Relaxed surfaces of TiLi2Cl6 (R-3)

Miller indices refer to the conventional cell with roughly a = 6.2 Å, c = 17.4 Å. A slab's termination, or an adsorbate's site, needn't be the most stable one. Unless it was free, the lattice is the bulk crystal's, which may come from another functional.

A (0001) slab (18 Cl, 6 Li and 3 Ti atoms), relaxed in r2SCAN+rVV10:
27
Lattice="6.157 0 0 -3.0785 5.3321 0 0 0 28.8695" pbc="T T F"
Cl -0.953 1.664 7.337
Cl 2.114 3.674 7.337
Cl -1.16 5.326 7.337
Ti 0 0 8.696
Li 3.079 1.777 8.677
Li 0 3.555 8.701
Cl 4.237 0.01 10.049
Cl 0.969 1.658 10.049
Cl 4.03 3.664 10.049
Cl -0.971 1.898 13.081
Cl 1.92 3.543 13.081
Cl -0.95 5.224 13.081
Li 0 0 14.419
Ti 0 3.555 14.435
Li 3.079 1.777 14.45
Cl 0.95 1.885 15.789
Cl -1.92 3.567 15.789
Cl 0.971 5.212 15.789
Cl 2.11 0.12 18.821
Cl 4.999 1.767 18.821
Cl 2.127 3.445 18.821
Li 0 0 20.192
Ti 3.079 1.777 20.173
Li 0 3.555 20.168
Cl 4.032 0.113 21.533
Cl 1.16 1.784 21.533
Cl 4.043 3.435 21.533

A (10-17) slab (30 Cl, 10 Li and 5 Ti atoms), relaxed in r2SCAN+rVV10:
45
Lattice="6.157 0 0 -3.0785 13.6979 0 0 0 27.4694" pbc="T T F"
Cl -1.976 12.684 7.397
Cl 4.311 0.583 7.956
Cl 1.001 2.041 8.73
Li 0.036 12.358 8.672
Ti -3.046 13.613 9.225
Cl 4.055 3.916 9.554
Cl 2.067 11.613 9.724
Li 3.105 1.647 9.993
Cl 1.17 5.404 10.254
Cl -1.165 13.127 10.566
Li 0.016 3.186 10.717
Cl 4.042 6.932 10.958
Cl 5.196 0.928 11.143
Ti 3.09 4.84 11.49
Cl 0.962 8.755 11.8
Cl 2.14 2.765 12.024
Li 0.006 6.454 12.22
Cl -1.926 10.246 12.509
Cl 5.01 4.28 12.714
Li 3.085 8.062 12.987
Cl 0.947 11.769 13.209
Cl 2.121 5.785 13.411
Ti 0 9.686 13.735
Cl -2.121 13.588 14.059
Cl -0.947 7.603 14.26
Li 3.072 11.311 14.482
Cl 4.226 1.394 14.755
Cl 1.926 9.126 14.96
Li -0.006 12.919 15.25
Cl 0.938 2.91 15.446
Cl -0.962 10.617 15.669
Ti -0.012 0.835 15.979
Cl 4.04 4.746 16.327
Cl 2.115 12.441 16.512
Li 3.063 2.489 16.752
Cl 1.165 6.246 16.903
Cl 1.908 0.27 17.216
Li -0.026 4.028 17.476
Cl 4.09 7.76 17.745
Cl 5.181 1.758 17.916
Ti 3.046 5.759 18.244
Cl 2.078 3.634 18.739
Li -0.036 7.015 18.797
Cl 4.925 5.091 19.514
Cl 1.976 6.689 20.072

A (01-15) slab (24 Cl, 8 Li and 4 Ti atoms), relaxed in r2SCAN+rVV10:
36
Lattice="6.157 0 0 3.0785 10.5742 0 0 0 27.4546" pbc="T T F"
Cl 5.089 10.066 7.389
Cl 8.024 8.547 8.173
Li 9.225 10.549 8.592
Cl 5.169 7.224 9.134
Ti 6.147 9.396 9.338
Cl 4.127 0.862 9.555
Cl 2.124 5.474 10.212
Li 3.069 7.786 10.342
Cl 4.264 10.079 10.582
Cl 5 4.093 11.13
Li 6.154 6.351 11.252
Cl 7.123 8.651 11.377
Cl 2.114 2.698 12.042
Ti 3.077 4.835 12.271
Cl 4.04 6.959 12.505
Cl 5.206 1.02 13.145
Li 6.16 3.35 13.244
Cl 7.311 5.583 13.383
Cl 5.003 10.18 14.071
Li 3.076 1.839 14.211
Cl 4.03 4.169 14.31
Cl 8.274 8.804 14.95
Ti 6.158 0.353 15.184
Cl 0.964 2.49 15.412
Cl 5.191 7.112 16.078
Li 6.16 9.411 16.203
Cl 4.236 1.095 16.325
Cl 1.893 5.684 16.872
Li 3.088 7.976 17.113
Cl 4.033 10.288 17.242
Cl 5.108 4.326 17.9
Ti 6.167 6.367 18.116
Cl 7.145 8.538 18.321
Li 3.089 5.213 18.862
Cl 4.29 7.216 19.282
Cl 7.225 5.697 20.065

A (10-14) slab (24 Cl, 8 Li and 4 Ti atoms), relaxed in r2SCAN+rVV10:
36
Lattice="6.157 0 0 0 9.1314 0 0 0 28.9273" pbc="T T F"
Cl 1.095 8.62 7.373
Cl 4.301 0.896 8.311
Li 3.105 7.985 8.527
Cl 0.991 2.122 9.42
Cl 5.139 7.009 9.366
Ti 0.026 9.068 9.38
Li 3.096 1.435 10.548
Cl 1.909 8.272 10.556
Cl 4.04 3.737 10.677
Cl 5.19 0.447 11.483
Li 0.005 2.741 11.63
Cl 1.154 4.99 11.723
Cl 2.132 2.008 12.79
Ti 3.078 4.154 12.792
Cl 4.028 6.307 12.784
Cl 5.002 3.31 13.831
Li 6.151 5.543 13.886
Cl 0.97 7.861 14.048
Cl 2.108 4.594 14.879
Li 3.085 6.912 15.042
Cl 4.234 0.013 15.097
Cl 0.946 1.316 16.138
Cl 5.208 6.148 16.143
Ti 0 8.3 16.136
Cl 1.924 7.464 17.204
Li 3.073 0.582 17.297
Cl 4.046 2.877 17.444
Cl 5.195 8.718 18.25
Li 6.14 1.888 18.379
Cl 1.17 4.183 18.371
Cl 2.087 1.202 19.507
Ti 3.053 3.387 19.547
Cl 4.097 5.446 19.562
Li 6.13 4.469 20.401
Cl 4.935 2.427 20.616
Cl 1.984 3.835 21.554

A (0001) slab (24 Cl, 8 Li and 4 Ti atoms), relaxed in r2SCAN+rVV10 with the first 12 atoms held:
36
Lattice="6.157 0 0 -3.0785 5.3321 0 0 0 34.5998" pbc="T T F"
Li 0 0 14.419
Ti 0 3.555 14.435
Li 3.079 1.777 14.45
Cl 0.95 1.885 15.789
Cl -1.92 3.567 15.789
Cl 0.971 5.212 15.789
Cl 2.108 0.12 18.811
Cl 4.999 1.765 18.811
Cl 2.129 3.447 18.811
Li 0 3.555 20.149
Li 0 0 20.181
Ti 3.079 1.777 20.165
Cl -0.953 1.664 7.337
Cl 2.114 3.674 7.337
Cl -1.16 5.326 7.337
Ti 0 0 8.696
Li 3.079 1.777 8.677
Li 0 3.555 8.701
Cl 4.237 0.01 10.049
Cl 0.969 1.658 10.049
Cl 4.03 3.664 10.049
Cl -0.971 1.898 13.081
Cl 1.92 3.543 13.081
Cl -0.95 5.224 13.081
Cl 4.028 0.108 21.519
Cl 1.158 1.79 21.519
Cl 4.049 3.434 21.519
Cl -0.951 1.668 24.551
Cl 2.11 3.674 24.551
Cl -1.158 5.322 24.551
Ti 0 0 25.904
Li 3.079 1.777 25.899
Li 0 3.555 25.923
Cl 4.239 0.007 27.263
Cl 0.965 1.658 27.263
Cl 4.032 3.668 27.263
